Relaxed crystal structures

Hf2Ti3C4 (C2/m), relaxed in r2SCAN:
{"group": "I2/m", "cell": {"a": 6.979, "b": 4.495, "c": 7.117, "beta": 90.9}, "sites": [["Ti", "2a", 0, 0, 0], ["Hf", "4i", 0.1938, 0, 0.3941], ["Ti", "4i", 0.6153, 0, 0.1832], ["C", "4i", 0.2962, 0, 0.0925], ["C", "4i", 0.1027, 0, 0.7078]]}

HfTi2C2 (C2/c), relaxed in r2SCAN:
{"group": "C2/c", "cell": {"a": 5.454, "b": 9.306, "c": 5.448, "beta": 109.78}, "sites": [["Ti", "4e", 0, 0.0632, 0.25], ["Ti", "4e", 0, 0.7483, 0.25], ["Hf", "4e", 0, 0.4189, 0.25], ["C", "8f", 0.2415, 0.0863, 0.0025]]}
